Relaxed point defects in CuGaI4 (I-4)

Each is one defect in a periodic cell, named by the atoms that it adds and removes. Nearby atoms may have rearranged, and its site needn't be the most stable one. Unless it was free, the lattice is the bulk crystal's, which may come from another functional.

Cu in place of one Ga atom (Cu9Ga7I32, charge -2), relaxed in r2SCAN:
48
Lattice="-12.6122 0 0 0 -12.6122 0 -6.3061 -6.3061 11.4248" pbc="T T T"
Cu -12.493 -12.565 0.041
Cu -6.304 -12.587 0.01
Cu -6.318 -6.332 0.011
Cu -0.123 -6.357 0.069
I -11.081 -10.972 1.378
I -4.818 -10.971 1.402
I -7.803 -7.938 1.406
I -1.562 -7.926 1.404
I -11.161 -4.679 1.371
I -4.819 -4.726 1.435
I -7.793 -1.587 1.431
I -1.449 -1.619 1.368
Cu -12.627 -9.461 2.845
Ga -12.613 -3.147 2.842
Ga -6.305 -9.448 2.875
Ga -6.307 -3.155 2.851
I -11.088 -14.263 4.303
I -4.745 -14.283 4.284
I -14.13 -11.006 4.329
I -7.833 -10.906 4.343
I -4.772 -7.996 4.342
I -11.104 -7.911 4.309
I -14.12 -4.642 4.321
I -7.863 -4.634 4.293
Cu -9.521 -9.337 5.643
Cu -15.718 -9.576 5.652
Cu -15.75 -3.167 5.703
Cu -9.49 -3.147 5.702
I -10.928 -11.084 7.021
I -14.303 -7.832 7.03
I -14.303 -14.165 7.141
I -7.988 -14.168 7.127
I -10.934 -4.766 7.133
I -4.641 -4.752 7.132
I -4.663 -11.084 7.168
I -7.961 -7.845 7.172
Ga -9.484 -12.566 8.541
Ga -15.742 -6.336 8.543
Ga -15.806 -12.637 8.599
Ga -9.43 -6.284 8.596
I -14.212 -17.442 9.993
I -11.003 -14.076 9.998
I -14.205 -11.13 10.005
I -7.917 -11.1 9.962
I -17.291 -7.82 9.963
I -11.013 -7.785 10.02
I -7.927 -17.449 10.095
I -17.287 -14.077 10.126

Cu in place of one Ga atom (Cu9Ga7I32, charge -1, atomic moments summing to 0.8 μB), relaxed in r2SCAN:
48
Lattice="-12.6122 0 0 0 -12.6122 0 -6.3061 -6.3061 11.4248" pbc="T T T"
Cu -6.306 -12.597 0.007
Cu -6.313 -6.323 0.01
Cu -12.516 -12.571 0.091
Cu -0.117 -6.328 0.075
I -4.822 -10.97 1.387
I -7.795 -7.941 1.401
I -11.148 -4.665 1.368
I -4.822 -4.712 1.427
I -7.789 -1.603 1.423
I -1.479 -1.639 1.377
I -11.099 -11.044 1.525
I -1.566 -7.88 1.454
Cu -12.642 -9.437 2.839
Ga -6.298 -9.449 2.866
Ga -6.305 -3.154 2.862
Ga -12.611 -3.148 2.852
I -14.186 -10.998 4.221
I -11.039 -7.923 4.2
I -11.086 -14.279 4.319
I -4.749 -14.279 4.295
I -4.769 -7.98 4.33
I -14.121 -4.644 4.321
I -7.849 -4.637 4.311
I -7.796 -10.926 4.352
Cu -3.11 -9.563 5.628
Cu -9.503 -9.356 5.61
Cu -15.754 -3.164 5.702
Cu -9.482 -3.158 5.715
I -10.941 -11.063 7.029
I -14.306 -14.164 7.148
I -7.991 -14.156 7.12
I -4.632 -11.076 7.138
I -14.287 -7.856 7.06
I -7.977 -7.84 7.136
I -10.934 -4.788 7.131
I -4.637 -4.771 7.113
Ga -9.486 -12.569 8.534
Ga -15.746 -6.328 8.54
Ga -15.797 -12.631 8.603
Ga -9.432 -6.292 8.599
I -14.234 -17.446 10.009
I -11.006 -14.072 9.99
I -14.219 -11.133 10.019
I -7.922 -11.103 9.964
I -17.289 -7.778 10.017
I -10.994 -7.786 10.035
I -7.91 -17.438 10.078
I -17.32 -14.075 10.1

Ga in place of one I atom (Cu8Ga9I31, charge +2), relaxed in r2SCAN:
48
Lattice="-12.6122 0 0 0 -12.6122 0 -6.3061 -6.3061 11.4248" pbc="T T T"
Cu -6.308 -6.303 -0.001
Ga -10.429 -12.757 1.093
I -1.541 -7.786 1.341
I -7.741 -1.687 1.316
I -4.854 -10.955 1.37
I -7.82 -7.891 1.395
I -4.83 -4.67 1.413
I -11.086 -4.626 1.389
I -1.454 -1.535 1.495
Ga -6.337 -9.428 2.839
Ga -6.295 -3.227 2.944
Ga -12.564 -3.147 2.892
Ga -13.074 -8.754 3.372
I -7.935 -10.932 4.231
I -4.814 -14.254 4.329
I -10.987 -14.207 4.266
I -14.036 -10.861 4.312
I -4.771 -7.977 4.306
I -10.95 -7.844 4.306
I -14.093 -4.591 4.353
I -7.877 -4.637 4.379
Cu -3.195 -15.739 5.713
Cu -15.75 -9.422 5.733
Cu -9.393 -15.671 5.788
Cu -9.455 -9.5 5.777
I -4.614 -11.119 7.033
I -4.671 -4.835 7.02
I -7.944 -14.002 7.13
I -14.189 -7.812 7.095
I -7.99 -7.785 7.05
I -14.286 -14.202 7.152
I -11.002 -11.025 7.155
I -10.915 -4.606 7.242
Ga -15.808 -6.352 8.446
Ga -15.765 -12.614 8.561
Ga -9.475 -12.531 8.596
Ga -9.416 -6.238 8.556
I -17.251 -8.129 9.76
I -7.685 -17.506 10.009
I -17.354 -14.048 10.026
I -14.21 -11.134 9.988
I -10.965 -7.694 10.016
I -10.943 -14.062 10.064
I -7.973 -10.997 10.05
I -14.589 -17.526 10.24
Cu -6.382 -6.854 11.052
Cu -12.617 -18.834 11.368
Cu -6.304 -12.456 11.376

Ga in place of one I atom (Cu8Ga9I31, charge -2), relaxed in r2SCAN:
48
Lattice="-12.6122 0 0 0 -12.6122 0 -6.3061 -6.3061 11.4248" pbc="T T T"
Cu -0.059 -6.191 0.002
I -4.937 -11.098 1.172
I -7.801 -7.919 1.255
I -1.467 -1.678 1.294
I -11.091 -4.625 1.408
Ga -11.198 -11.529 1.453
I -4.908 -4.718 1.545
I -1.461 -7.66 1.552
I -7.957 -1.635 1.624
Ga -12.229 -9.417 2.566
Ga -6.331 -9.529 2.687
Ga -12.608 -3.126 2.864
Ga -6.419 -3.186 2.982
I -14.014 -10.922 4.142
I -8.011 -10.802 4.166
I -4.793 -8.107 4.183
I -4.796 -14.278 4.34
I -11.15 -14.202 4.325
I -14.183 -4.58 4.274
I -11.09 -7.775 4.379
I -7.93 -4.643 4.472
Cu -15.652 -9.526 5.543
Cu -9.623 -15.768 5.823
Cu -3.191 -15.771 5.751
Cu -9.456 -9.184 5.786
I -14.277 -7.766 6.886
I -4.539 -11.146 6.967
I -10.897 -11.048 6.975
I -4.703 -4.874 7.02
I -7.994 -14.113 7.09
I -14.271 -14.29 7.236
I -11.176 -4.616 7.188
I -8.027 -7.711 7.269
Ga -15.826 -6.438 8.444
Ga -9.429 -12.497 8.509
Ga -15.709 -12.589 8.56
Ga -9.518 -6.014 9.219
I -17.201 -8.178 9.772
I -14.104 -11.045 9.875
I -7.873 -10.997 9.916
I -11.491 -8.098 9.943
I -17.3 -13.972 10.045
I -10.902 -13.983 10.029
I -14.585 -17.582 10.167
I -6.79 -17.095 10.662
Cu -18.575 -6.758 11.342
Cu -12.6 -12.543 11.378
Cu -12.82 -6.509 11.386

Ga in place of one I atom (Cu8Ga9I31, charge +1, atomic moments summing to 0.7 μB), relaxed in r2SCAN:
48
Lattice="-12.6122 0 0 0 -12.6122 0 -6.3061 -6.3061 11.4248" pbc="T T T"
I -1.522 -7.941 1.233
Ga -10.564 -12.773 1.324
I -4.813 -10.959 1.384
I -7.763 -7.87 1.362
I -11.148 -4.657 1.366
I -4.795 -4.658 1.387
I -7.739 -1.658 1.382
I -1.52 -1.617 1.548
Ga -6.303 -9.414 2.822
Ga -12.605 -3.231 2.911
Ga -6.273 -3.241 2.934
Ga -13.598 -8.395 3.818
I -10.992 -7.859 4.15
I -13.916 -11.082 4.169
I -7.904 -10.874 4.235
I -11.011 -14.28 4.269
I -4.771 -14.309 4.349
I -4.736 -7.962 4.298
I -7.868 -4.691 4.317
I -14.1 -4.663 4.407
Cu -15.358 -9.323 5.419
Cu -9.567 -9.389 5.654
Cu -3.189 -15.795 5.77
Cu -9.335 -15.72 5.756
I -4.399 -10.976 6.922
I -10.984 -11.054 7.03
I -7.91 -14.007 7.063
I -8.002 -7.819 7.077
I -4.695 -4.847 7.108
I -14.274 -14.257 7.199
I -14.158 -7.748 7.224
I -10.871 -4.607 7.234
Ga -15.727 -12.558 8.506
Ga -9.459 -12.511 8.511
Ga -15.828 -6.34 8.565
Ga -9.409 -6.263 8.557
I -17.281 -8.117 9.856
I -10.942 -14.044 9.96
I -17.362 -13.938 9.956
I -14.164 -11.113 9.978
I -7.964 -10.981 9.957
I -11.016 -7.684 10.006
I -7.747 -17.544 10.097
I -14.633 -17.495 10.351
Cu -6.439 -6.883 11.147
Cu -12.622 -18.808 11.405
Cu -12.55 -12.601 11.381
Cu -6.418 -12.511 11.409

Ga in place of one I atom (Cu8Ga9I31, charge -3, atomic moments summing to 0.7 μB), loosely relaxed in r2SCAN:
48
Lattice="-12.6122 0 0 0 -12.6122 0 -6.3061 -6.3061 11.4248" pbc="T T T"
Cu -12.562 -6.235 0.021
Cu -12.331 -0.48 -0.001
I -4.946 -11.063 1.222
I -7.827 -7.896 1.283
I -10.945 -4.711 1.316
I -1.517 -1.677 1.336
Ga -11.17 -11.621 1.507
I -1.407 -7.714 1.517
I -4.94 -4.708 1.471
I -7.956 -1.639 1.538
Ga -12.2 -9.468 2.586
Ga -6.347 -9.484 2.719
Ga -6.438 -3.178 2.927
Ga -12.547 -3.208 3.035
I -7.99 -10.864 4.137
I -14.059 -10.896 4.181
I -4.804 -8.021 4.16
I -4.842 -14.302 4.329
I -14.48 -4.791 4.273
I -10.95 -13.91 4.355
I -11.049 -7.802 4.387
I -7.937 -4.582 4.461
Cu -3.081 -9.458 5.519
Cu -3.247 -3.249 5.736
Cu -9.625 -15.61 5.803
Cu -9.413 -9.245 5.75
I -4.595 -11.13 6.91
I -14.322 -7.793 6.97
I -14.293 -14.278 7.102
I -10.877 -11.002 7.089
I -4.802 -4.854 7.108
I -11.167 -4.538 7.091
I -7.935 -14.102 7.196
I -7.949 -7.788 7.213
Ga -15.728 -12.606 8.449
Ga -15.892 -6.425 8.485
Ga -9.404 -12.486 8.573
Ga -9.46 -5.985 9.128
I -14.124 -11.086 9.799
I -17.21 -8.177 9.848
I -17.283 -14.017 9.933
I -11.446 -8.037 9.939
I -10.914 -14.005 10.049
I -7.878 -11.021 10.028
I -14.575 -17.539 10.157
I -6.762 -17.108 10.688
Cu -12.649 -12.56 11.345
Cu -12.779 -6.461 11.374

Ga in place of one Cu atom (Cu7Ga9I32, charge +2), loosely relaxed in r2SCAN:
48
Lattice="-12.6122 0 0 0 -12.6122 0 -6.3061 -6.3061 11.4248" pbc="T T T"
Cu -6.317 -12.622 0.026
Cu -6.305 -6.316 0.001
I -1.523 -7.931 1.345
I -11.156 -11.046 1.425
I -4.816 -10.99 1.382
I -7.788 -7.934 1.399
I -11.098 -4.682 1.357
I -4.831 -4.672 1.389
I -7.815 -1.625 1.39
I -1.464 -1.578 1.428
Ga -6.312 -3.148 2.846
Ga -6.302 -9.458 2.85
Ga -12.763 -9.351 2.95
Ga -12.466 -3.252 2.955
I -10.998 -8.009 4.211
I -14.218 -4.605 4.226
I -4.785 -14.224 4.266
I -7.81 -10.993 4.285
I -4.766 -7.973 4.306
I -7.817 -4.643 4.322
I -11.062 -14.28 4.373
I -14.15 -10.938 4.384
Cu -9.375 -15.746 5.729
Cu -3.181 -15.68 5.682
Cu -9.446 -9.552 5.683
Cu -3.237 -9.486 5.74
I -7.996 -7.85 7.042
I -4.636 -4.762 7.042
I -14.283 -14.141 7.113
I -7.935 -14.125 7.148
I -10.952 -11.085 7.116
I -4.684 -11.103 7.151
I -14.317 -7.917 7.204
I -10.919 -4.696 7.189
Ga -9.573 -6.446 8.467
Ga -15.664 -6.156 8.467
Ga -15.765 -12.615 8.583
Ga -9.456 -12.598 8.581
I -7.883 -17.449 9.986
I -17.286 -14.118 10.043
I -10.967 -14.092 10.04
I -14.229 -11.135 10.03
I -7.92 -11.101 10.035
I -17.349 -7.769 9.992
I -14.236 -17.395 10.067
I -10.984 -7.825 10.074
Cu -6.308 -12.615 11.389
Ga -6.314 -6.306 11.416

Ga in place of one Cu atom (Cu7Ga9I32, charge +1, atomic moments summing to 0.7 μB), relaxed in r2SCAN:
48
Lattice="-12.6122 0 0 0 -12.6122 0 -6.3061 -6.3061 11.4248" pbc="T T T"
Cu -6.315 -12.62 0.018
Cu -6.309 -6.317 0.002
I -4.83 -10.993 1.406
I -7.796 -7.929 1.403
I -1.486 -7.925 1.396
I -11.136 -4.689 1.396
I -4.831 -4.677 1.394
I -7.804 -1.617 1.411
I -11.008 -10.867 1.504
I -1.62 -1.754 1.511
Ga -6.309 -9.451 2.864
Ga -12.635 -9.359 2.938
Ga -12.598 -3.253 2.941
Ga -6.309 -3.149 2.859
I -11.113 -14.285 4.314
I -4.773 -14.279 4.317
I -14.105 -10.947 4.318
I -7.823 -10.942 4.335
I -4.756 -7.977 4.306
I -7.83 -4.64 4.316
I -11.054 -7.921 4.351
I -14.171 -4.701 4.356
Cu -9.446 -15.752 5.693
Cu -3.169 -15.76 5.716
Cu -9.454 -9.473 5.723
Cu -3.157 -9.479 5.703
I -14.285 -14.146 7.106
I -7.98 -14.127 7.091
I -10.952 -11.074 7.118
I -4.64 -11.084 7.101
I -14.222 -7.868 7.071
I -7.987 -7.801 7.108
I -4.639 -4.81 7.101
I -11.002 -4.736 7.068
Ga -15.667 -6.286 8.478
Ga -9.566 -6.314 8.485
Ga -15.766 -12.611 8.562
Ga -9.463 -12.606 8.565
I -8.057 -17.288 9.906
I -17.165 -7.918 9.917
I -14.219 -17.44 10.015
I -17.289 -14.102 10.026
I -10.976 -14.096 10.033
I -14.224 -11.137 10.016
I -7.913 -11.124 10.013
I -10.986 -7.784 10.036
Cu -6.307 -12.619 11.408
Ga -6.316 -6.306 11.415

One Cu vacancy (Cu15Ga16I64, charge -1), relaxed in r2SCAN:
95
Lattice="0 -12.6122 -11.4248 -12.6122 0 -11.4248 12.6122 0 -11.4248" pbc="T T T"
I -1.501 -10.934 -29.976
Cu -3.12 -9.468 -28.586
I -4.619 -11.082 -27.18
I 1.671 -11.079 -27.178
I -1.663 -7.833 -27.165
Ga 3.15 -12.606 -25.717
Ga -3.143 -6.302 -25.703
I -7.884 -11.148 -24.303
I -1.621 -11.131 -24.253
I 1.613 -7.792 -24.263
I 4.667 -11.128 -24.241
I -4.682 -7.786 -24.248
I -1.624 -4.819 -24.239
Cu -6.307 -6.305 -22.84
Cu -0.004 -6.304 -22.846
I 7.796 -10.988 -21.46
I -11.125 -10.925 -21.458
I -7.793 -7.931 -21.458
I -1.488 -7.945 -21.457
I 4.825 -7.931 -21.453
I -4.819 -4.681 -21.454
I -1.486 -1.696 -21.459
I -4.821 -10.998 -21.436
I 1.48 -10.992 -21.444
I 1.46 -4.733 -21.39
Ga -12.544 -9.458 -20.014
Ga -6.308 -9.453 -19.995
Ga -0.006 -9.461 -19.984
Ga 6.31 -9.47 -19.999
Ga -6.305 -3.158 -19.995
Ga -0.073 -3.162 -20.003
I -4.774 -7.959 -18.552
I -7.841 -4.654 -18.555
I -7.843 -10.925 -18.535
I -1.531 -10.941 -18.523
I 4.779 -10.948 -18.534
I 1.527 -7.993 -18.52
I 7.83 -7.986 -18.525
I -11.099 -7.934 -18.489
I -1.519 -4.688 -18.478
I 4.78 -4.627 -18.529
I -4.77 -1.688 -18.533
I 1.498 -1.682 -18.544
Cu 3.122 -3.143 -17.161
Cu -3.176 -9.461 -17.132
Cu 3.142 -9.491 -17.116
Cu -9.463 -9.434 -17.146
Cu -9.435 -3.151 -17.131
Cu -3.154 -3.18 -17.141
I -4.676 -11.098 -15.79
I -7.936 -1.515 -15.784
I 4.621 -1.529 -15.752
I 1.678 -11.11 -15.729
I -7.961 -7.839 -15.719
I -1.686 -7.843 -15.734
I 4.626 -7.832 -15.747
I -10.926 -4.768 -15.737
I -4.657 -4.771 -15.715
I 1.665 -4.777 -15.74
I 7.985 -4.78 -15.75
I -1.672 -1.532 -15.749
Ga -3.148 -12.543 -14.265
Ga -9.454 -6.303 -14.279
Ga -3.159 -6.307 -14.278
Ga 3.143 -6.309 -14.276
Ga -9.46 -0.067 -14.262
Ga -3.151 -0.005 -14.29
I 7.887 -1.463 -12.884
I -1.674 -11.133 -12.814
I -4.681 -7.793 -12.818
I 1.622 -7.792 -12.816
I -7.933 -4.819 -12.815
I -1.617 -4.819 -12.834
I 4.68 -4.823 -12.821
I -10.926 -1.483 -12.81
I -4.668 -1.486 -12.816
I 1.618 -1.48 -12.832
Cu -6.306 -6.307 -11.435
Cu -0.001 -6.311 -11.421
Cu -6.312 -0.002 -11.429
Cu -0.001 0 -11.426
Cu 6.314 0.001 -11.432
I -1.466 -7.885 -9.974
I -4.826 -4.679 -10.028
I 1.484 -4.665 -10.033
I -7.796 -1.62 -10.033
I -1.481 -1.618 -10.021
I 4.821 -1.614 -10.016
Ga -6.311 -3.141 -8.574
Ga 0.004 -3.149 -8.559
I -1.531 -4.622 -7.099
I -4.781 -1.663 -7.109
I 1.528 -1.671 -7.095
Cu -3.146 -3.124 -5.695
I -1.679 -1.503 -4.308
